Relaxed crystal structures

ScAlO3 (Pm-3m), relaxed in r2SCAN:
{"group": "Pm-3m", "cell": {"a": 3.609}, "sites": [["Sc", "1a", 0, 0, 0], ["Al", "1b", 0.5, 0.5, 0.5], ["O", "3c", 0, 0.5, 0.5]]}

ScGaO3 (Pm-3m), relaxed in r2SCAN:
{"group": "Pm-3m", "cell": {"a": 3.738}, "sites": [["Sc", "1a", 0, 0, 0], ["Ga", "1b", 0.5, 0.5, 0.5], ["O", "3c", 0, 0.5, 0.5]]}

LaInO3 (Pm-3m), relaxed in r2SCAN:
{"group": "Pm-3m", "cell": {"a": 4.135}, "sites": [["La", "1a", 0, 0, 0], ["In", "1b", 0.5, 0.5, 0.5], ["O", "3c", 0, 0.5, 0.5]]}
